Relaxed crystal structures

Mo7Si3 (I4/mmm), relaxed in r2SCAN:
{"group": "I4/mmm", "cell": {"a": 3.708, "c": 21.761}, "sites": [["Mo", "2a", 0, 0, 0], ["Mo", "4e", 0, 0, 0.2023], ["Mo", "8g", 0, 0.5, 0.0974], ["Si", "2b", 0, 0, 0.5], ["Si", "4e", 0, 0, 0.3154]]}

Mo7Si3 (Cmmm), relaxed in r2SCAN:
{"group": "Cmmm", "cell": {"a": 13.335, "b": 13.313, "c": 4.881}, "sites": [["Mo", "2a", 0, 0, 0], ["Si", "2c", 0.5, 0, 0.5], ["Mo", "4g", 0.3959, 0, 0], ["Mo", "4j", 0, 0.107, 0.5], ["Mo", "8p", 0.2974, 0.168, 0], ["Mo", "8q", 0.3325, 0.298, 0.5], ["Si", "8p", 0.4016, 0.3359, 0], ["Si", "8q", 0.1626, 0.3997, 0.5], ["Mo", "8o", 0.1868, 0, 0.2548], ["Mo", "8n", 0, 0.3206, 0.2524]]}

Mo7Si3 (Fmmm), relaxed in r2SCAN:
{"group": "Fmmm", "cell": {"a": 13.494, "b": 53.463, "c": 4.872}, "sites": [["Mo", "8i", 0, 0, 0.257], ["Mo", "16m", 0, 0.0929, 0.2564], ["Mo", "16m", 0, 0.1847, 0.2525], ["Si", "8g", 0.1615, 0, 0], ["Si", "16o", 0.1616, 0.0929, 0], ["Si", "16o", 0.1645, 0.1858, 0], ["Mo", "16o", 0.0997, 0.0464, 0], ["Mo", "16o", 0.1002, 0.1393, 0], ["Mo", "16o", 0.0985, 0.2311, 0], ["Si", "8h", 0, 0.0465, 0.5], ["Si", "8h", 0, 0.1389, 0.5], ["Si", "8h", 0, 0.2281, 0.5], ["Mo", "16o", 0.1788, 0.0235, 0.5], ["Mo", "16o", 0.1788, 0.0696, 0.5], ["Mo", "16o", 0.1797, 0.1167, 0.5], ["Mo", "16o", 0.177, 0.1632, 0.5], ["Mo", "16o", 0.177, 0.212, 0.5], ["Si", "8f", 0.25, 0.25, 0.25]]}

Mo7Si3 (P42/mmc), relaxed in r2SCAN:
{"group": "P4_2/mmc", "cell": {"a": 4.895, "c": 24.192}, "sites": [["Si", "2e", 0, 0, 0.25], ["Mo", "4g", 0, 0, 0.0504], ["Mo", "4g", 0, 0, 0.1527], ["Si", "2c", 0, 0.5, 0], ["Si", "4i", 0, 0.5, 0.2007], ["Si", "4i", 0, 0.5, 0.3992], ["Mo", "4k", 0.2502, 0.5, 0.5], ["Mo", "8p", 0.5, 0.2497, 0.2007], ["Mo", "8p", 0.5, 0.2508, 0.3993]]}

Mo11Si5 (I422), no spin, relaxed in r2SCAN:
{"group": "I422", "cell": {"a": 9.718, "c": 4.97}, "sites": [["Mo", "2a", 0, 0, 0], ["Si", "2b", 0, 0, 0.5], ["Mo", "4c", 0, 0.5, 0], ["Si", "8j", 0.1676, 0.6676, 0.25], ["Mo", "16k", 0.0743, 0.2278, 0.255]]}

Mo11Si5 (Fmm2), no spin, relaxed in r2SCAN:
{"group": "Fmm2", "cell": {"a": 13.832, "b": 4.912, "c": 13.684}, "sites": [["Mo", "8c", 0, 0.2496, 0], ["Mo", "4a", 0, 0, 0.1793], ["Si", "4a", 0, 0, 0.8287], ["Si", "8d", 0.1677, 0, 0.5027], ["Mo", "8d", 0.1784, 0, 0.0999], ["Mo", "8d", 0.1763, 0, 0.9028], ["Mo", "8d", 0.1036, 0, 0.6758], ["Mo", "8d", 0.1054, 0, 0.3305], ["Si", "8b", 0.25, 0.25, 0.252]]}

Mo7Si3 (Pmc21), relaxed in r2SCAN:
{"group": "Pmc2_1", "cell": {"a": 4.879, "b": 24.367, "c": 9.729}, "sites": [["Mo", "2a", 0, 0.0171, 0.928], ["Si", "2a", 0, 0.0188, 0.6661], ["Mo", "2b", 0.5, 0.0219, 0.0776], ["Si", "2b", 0.5, 0.0413, 0.3387], ["Si", "4c", 0.2488, 0.1106, 0.0015], ["Mo", "4c", 0.2509, 0.0965, 0.5189], ["Mo", "2a", 0, 0.0797, 0.2372], ["Si", "2a", 0, 0.1071, 0.7619], ["Mo", "2b", 0.5, 0.0559, 0.7876], ["Mo", "2b", 0.5, 0.1533, 0.7668], ["Mo", "2b", 0.5, 0.1385, 0.238], ["Mo", "2a", 0, 0.1955, 0.1282], ["Mo", "2a", 0, 0.1928, 0.3789], ["Mo", "2a", 0, 0.2003, 0.6257], ["Mo", "2a", 0, 0.2017, 0.8803], ["Si", "2b", 0.5, 0.206, 0.0052], ["Si", "2b", 0.5, 0.1948, 0.5005], ["Mo", "4c", 0.2484, 0.3014, 0.0034], ["Mo", "4c", 0.25, 0.2979, 0.5005], ["Si", "2a", 0, 0.2962, 0.2527], ["Si", "2a", 0, 0.3008, 0.752], ["Mo", "2b", 0.5, 0.244, 0.2545], ["Mo", "2b", 0.5, 0.2526, 0.7504], ["Mo", "2b", 0.5, 0.3471, 0.2518], ["Mo", "2b", 0.5, 0.3512, 0.752], ["Mo", "2a", 0, 0.3995, 0.1281], ["Mo", "2a", 0, 0.3986, 0.3767], ["Mo", "2a", 0, 0.3996, 0.6268], ["Mo", "2a", 0, 0.4006, 0.8772], ["Si", "2b", 0.5, 0.4008, 0.0025], ["Si", "2b", 0.5, 0.399, 0.5013], ["Mo", "4c", 0.25, 0.5004, 0.0022], ["Si", "2a", 0, 0.4993, 0.2522], ["Mo", "2b", 0.5, 0.4482, 0.2523], ["Mo", "2b", 0.5, 0.4512, 0.7521]]}

Mo7Si3 (P2/m), relaxed in r2SCAN:
{"group": "P2/m", "cell": {"a": 24.694, "b": 4.873, "c": 9.765, "beta": 93.83}, "sites": [["Si", "2i", 0, 0.255, 0], ["Mo", "2k", 0, 0.2451, 0.5], ["Mo", "2m", 0.0114, 0, 0.7728], ["Mo", "2n", 0.0472, 0.5, 0.2192], ["Mo", "2m", 0.115, 0, 0.8882], ["Si", "2m", 0.0958, 0, 0.624], ["Mo", "2m", 0.0992, 0, 0.3689], ["Si", "2m", 0.0831, 0, 0.122], ["Mo", "2n", 0.124, 0.5, 0.0336], ["Si", "2n", 0.1474, 0.5, 0.2783], ["Mo", "2n", 0.1008, 0.5, 0.5034], ["Si", "2n", 0.0501, 0.5, 0.7269], ["Si", "4o", 0.2111, 0.2488, -0.0504], ["Mo", "4o", 0.2058, 0.2481, 0.464], ["Mo", "2m", 0.1856, 0, 0.1832], ["Mo", "2m", 0.1995, 0, 0.7119], ["Mo", "2n", 0.1501, 0.5, 0.74], ["Mo", "2n", 0.2533, 0.5, 0.7236], ["Mo", "2n", 0.2425, 0.5, 0.1881], ["Mo", "2m", 0.2984, 0, 0.0905], ["Mo", "2m", 0.2985, 0, 0.3415], ["Mo", "2m", 0.3042, 0, 0.5916], ["Mo", "2m", 0.3029, 0, 0.8438], ["Si", "2n", 0.3075, 0.5, -0.032], ["Si", "2n", 0.3007, 0.5, 0.4656], ["Mo", "4o", 0.4023, 0.2485, -0.0157], ["Mo", "4o", 0.4008, 0.2501, 0.4822], ["Si", "2m", 0.3982, 0, 0.233], ["Si", "2m", 0.4015, 0, 0.7338], ["Mo", "2n", 0.3465, 0.5, 0.2249], ["Mo", "2n", 0.3527, 0.5, 0.7238], ["Mo", "2n", 0.4481, 0.5, 0.2407], ["Mo", "2n", 0.4524, 0.5, 0.742], ["Mo", "2m", 0.4994, 0, 0.1256], ["Mo", "2m", 0.4995, 0, 0.3747], ["Si", "1e", 0.5, 0.5, 0], ["Si", "1h", 0.5, 0.5, 0.5]]}

Mo7Si3 (P2/m), no spin, relaxed in r2SCAN:
{"group": "P2/m", "cell": {"a": 24.487, "b": 4.896, "c": 9.709, "beta": 90.41}, "sites": [["Mo", "2i", 0, 0.2473, 0], ["Si", "2k", 0, 0.2472, 0.5], ["Mo", "2m", 0.0272, 0, 0.7277], ["Mo", "2n", 0.0333, 0.5, 0.2767], ["Mo", "2m", 0.1124, 0, 0.9258], ["Si", "2m", 0.1224, 0, 0.6568], ["Mo", "2m", 0.0897, 0, 0.4146], ["Si", "2m", 0.0693, 0, 0.1641], ["Mo", "2n", 0.114, 0.5, 0.0748], ["Si", "2n", 0.1356, 0.5, 0.3303], ["Mo", "2n", 0.0862, 0.5, 0.5717], ["Si", "2n", 0.0602, 0.5, 0.8349], ["Si", "4o", 0.2066, 0.2505, 0.0007], ["Mo", "4o", 0.1986, 0.2526, 0.5068], ["Mo", "2m", 0.1735, 0, 0.2273], ["Mo", "2m", 0.209, 0, 0.7661], ["Mo", "2n", 0.1552, 0.5, 0.7777], ["Mo", "2n", 0.2563, 0.5, 0.7591], ["Mo", "2n", 0.2369, 0.5, 0.2334], ["Mo", "2m", 0.2951, 0, 0.1221], ["Mo", "2m", 0.2934, 0, 0.3726], ["Mo", "2m", 0.3033, 0, 0.6184], ["Mo", "2m", 0.306, 0, 0.8762], ["Si", "2n", 0.3064, 0.5, -0.0019], ["Si", "2n", 0.2964, 0.5, 0.4949], ["Mo", "4o", 0.4022, 0.2493, -0.0004], ["Mo", "4o", 0.3993, 0.2502, 0.4958], ["Si", "2m", 0.3959, 0, 0.2482], ["Si", "2m", 0.4025, 0, 0.7469], ["Mo", "2n", 0.3426, 0.5, 0.2482], ["Mo", "2n", 0.3543, 0.5, 0.7456], ["Mo", "2n", 0.4459, 0.5, 0.249], ["Mo", "2n", 0.4537, 0.5, 0.7488], ["Mo", "2m", 0.4992, 0, 0.1257], ["Mo", "2m", 0.4989, 0, 0.3751], ["Si", "1e", 0.5, 0.5, 0], ["Si", "1h", 0.5, 0.5, 0.5]]}

Mo7Si3 (I-4m2), relaxed in r2SCAN:
{"group": "I-4m2", "cell": {"a": 4.874, "c": 84.886}, "sites": [["Si", "2a", 0, 0, 0], ["Mo", "4e", 0, 0, 0.028], ["Mo", "4e", 0, 0, 0.0573], ["Mo", "4e", 0, 0, 0.0866], ["Mo", "4e", 0, 0, 0.1168], ["Mo", "4f", 0, 0.5, 0.1327], ["Mo", "4f", 0, 0.5, 0.1629], ["Mo", "4f", 0, 0.5, 0.1921], ["Mo", "4f", 0, 0.5, 0.2211], ["Mo", "2c", 0, 0.5, 0.25], ["Si", "4f", 0, 0.5, 0.0141], ["Mo", "8i", 0.25, 0, 0.4859], ["Si", "4f", 0, 0.5, 0.5424], ["Mo", "8i", 0.2506, 0, 0.5427], ["Si", "4f", 0, 0.5, 0.0718], ["Mo", "8i", 0.2476, 0, 0.429], ["Si", "4f", 0, 0.5, 0.5983], ["Mo", "8i", 0.2458, 0, 0.6007], ["Si", "8i", 0.2502, 0, 0.3753], ["Si", "4e", 0, 0, 0.6511], ["Mo", "8i", 0.254, 0, 0.1487], ["Si", "4e", 0, 0, 0.1777], ["Mo", "8i", 0.2526, 0, 0.3215], ["Si", "4e", 0, 0, 0.707], ["Mo", "8i", 0.2488, 0, 0.2068], ["Si", "4e", 0, 0, 0.2357], ["Mo", "8i", 0.25, 0, 0.2644]]}

Mo7Si3 (P1), relaxed in r2SCAN:
{"group": "P1", "cell": {"a": 4.878, "b": 4.882, "c": 48.722, "alpha": 89.87, "beta": 88.78, "gamma": 90.08}, "sites": [["Mo", "1a", 0.985, 0.495, 0.03], ["Mo", "1a", 0.243, -0.0046, 0.0522], ["Si", "1a", 0.7375, 0.0157, 0.0405], ["Si", "1a", 0.4659, 0.5061, 0.0514], ["Si", "1a", 0.9059, 0.7306, 0.0795], ["Mo", "1a", 0.743, 0.2321, 0.0858], ["Si", "1a", 0.2539, 0.1788, 0.1001], ["Mo", "1a", 0.4616, 0.7291, 0.1123], ["Si", "1a", 0.9962, 0.5262, 0.1216], ["Mo", "1a", 0.9296, 0.0194, 0.1452], ["Si", "1a", 0.6539, 0.4999, 0.1541], ["Si", "1a", 0.4292, 0.0153, 0.1561], ["Mo", "1a", 0.1674, 0.5207, 0.1701], ["Si", "1a", 0.151, 0.0145, 0.1993], ["Mo", "1a", 0.663, 0.2602, 0.2001], ["Mo", "1a", 0.6624, 0.7676, 0.1996], ["Mo", "1a", 0.1608, 0.5139, 0.2226], ["Si", "1a", 0.6548, 0.5145, 0.249], ["Mo", "1a", 0.4041, 0.0141, 0.2492], ["Mo", "1a", 0.9048, 0.0132, 0.2495], ["Mo", "1a", 0.1476, 0.5128, 0.2736], ["Si", "1a", 0.1431, 0.0123, 0.2993], ["Mo", "1a", 0.6426, 0.2632, 0.2991], ["Mo", "1a", 0.6426, 0.7616, 0.2991], ["Mo", "1a", 0.1371, 0.5118, 0.3239], ["Si", "1a", 0.6318, 0.5114, 0.3492], ["Mo", "1a", 0.3819, 0.0115, 0.3492], ["Mo", "1a", 0.882, 0.0114, 0.3492], ["Mo", "1a", 0.1267, 0.5109, 0.3743], ["Si", "1a", 0.1213, 0.0103, 0.3993], ["Mo", "1a", 0.6212, 0.2605, 0.3993], ["Mo", "1a", 0.6213, 0.7601, 0.3994], ["Mo", "1a", 0.1159, 0.5098, 0.4244], ["Si", "1a", 0.6107, 0.5093, 0.4495], ["Mo", "1a", 0.3605, 0.0093, 0.4495], ["Mo", "1a", 0.861, 0.0092, 0.4495], ["Mo", "1a", 0.1055, 0.5087, 0.4746], ["Si", "1a", 0.1002, 0.0081, 0.4997], ["Mo", "1a", 0.6002, 0.2583, 0.4997], ["Mo", "1a", 0.6002, 0.758, 0.4997], ["Mo", "1a", 0.0949, 0.5076, 0.5248], ["Si", "1a", 0.5896, 0.5071, 0.5498], ["Mo", "1a", 0.3394, 0.0072, 0.5498], ["Mo", "1a", 0.8396, 0.007, 0.5498], ["Mo", "1a", 0.0843, 0.5065, 0.5749], ["Si", "1a", 0.0789, 0.006, 0.6], ["Mo", "1a", 0.579, 0.2561, 0.6], ["Mo", "1a", 0.5789, 0.7558, 0.6], ["Mo", "1a", 0.0736, 0.5055, 0.6251], ["Si", "1a", 0.5683, 0.5049, 0.6502], ["Mo", "1a", 0.3184, 0.005, 0.6502], ["Mo", "1a", 0.8185, 0.0049, 0.6502], ["Mo", "1a", 0.0631, 0.5044, 0.6752], ["Si", "1a", 0.0577, 0.0038, 0.7003], ["Mo", "1a", 0.5578, 0.254, 0.7003], ["Mo", "1a", 0.5577, 0.7536, 0.7003], ["Mo", "1a", 0.0525, 0.5032, 0.7254], ["Si", "1a", 0.5472, 0.5028, 0.7505], ["Mo", "1a", 0.2969, 0.0027, 0.7505], ["Mo", "1a", 0.7974, 0.0027, 0.7505], ["Mo", "1a", 0.0419, 0.5023, 0.7756], ["Si", "1a", 0.0368, 0.0017, 0.8007], ["Mo", "1a", 0.5366, 0.2519, 0.8006], ["Mo", "1a", 0.5368, 0.7514, 0.8006], ["Mo", "1a", 0.0313, 0.5011, 0.8258], ["Si", "1a", 0.5261, 0.5005, 0.8507], ["Mo", "1a", 0.2758, 0.0005, 0.8508], ["Mo", "1a", 0.7761, 0.0005, 0.8507], ["Mo", "1a", 0.0207, 0.4998, 0.8761], ["Si", "1a", 0.0143, -0.0006, 0.9007], ["Mo", "1a", 0.5152, 0.2507, 0.9008], ["Mo", "1a", 0.5155, 0.7491, 0.9009], ["Mo", "1a", 0.0106, 0.4989, 0.9265], ["Si", "1a", 0.5036, 0.4982, 0.951], ["Mo", "1a", 0.2556, -0.0022, 0.9503], ["Mo", "1a", 0.7541, -0.0024, 0.9509], ["Mo", "1a", -0.0038, 0.4976, 0.9775], ["Si", "1a", 0.0129, -0.0034, 0.9994], ["Mo", "1a", 0.4942, 0.2477, 0.0004], ["Mo", "1a", 0.4958, 0.7462, 0.0008]]}

Mo7Si3 (P-1), relaxed in r2SCAN:
{"group": "P-1", "cell": {"a": 6.889, "b": 6.898, "c": 14.574, "alpha": 90.82, "beta": 103.01, "gamma": 119.61}, "sites": [["Mo", "2i", 0.0511, 0.1514, 0.4503], ["Mo", "2i", 0.0527, 0.4009, 0.9498], ["Mo", "2i", 0.0978, 0.3017, 0.1501], ["Mo", "2i", 0.102, 0.2963, 0.6499], ["Mo", "2i", 0.1519, 0.4544, 0.3504], ["Mo", "2i", 0.152, 0.1967, 0.8492], ["Mo", "2i", 0.249, 0.7552, 0.2505], ["Mo", "2i", 0.2529, 0.9877, 0.7466], ["Mo", "2i", 0.2988, 0.9006, 0.4501], ["Mo", "2i", 0.3017, 0.8994, 0.9493], ["Mo", "2i", 0.3481, 0.0536, 0.1499], ["Mo", "2i", 0.4495, 0.352, 0.0499], ["Mo", "2i", 0.4457, 0.6037, 0.5521], ["Mo", "2i", 0.4973, 0.504, 0.2497], ["Si", "1a", 0, 0, 0], ["Si", "1g", 0, 0.5, 0.5], ["Si", "2i", 0.1975, 0.1027, 0.3002], ["Si", "2i", 0.202, 0.5985, 0.7975], ["Si", "2i", 0.3751, 0.8325, 0.6437], ["Si", "2i", 0.4013, 0.7041, 0.1015], ["Si", "2i", 0.4018, 0.2054, 0.5983]]}
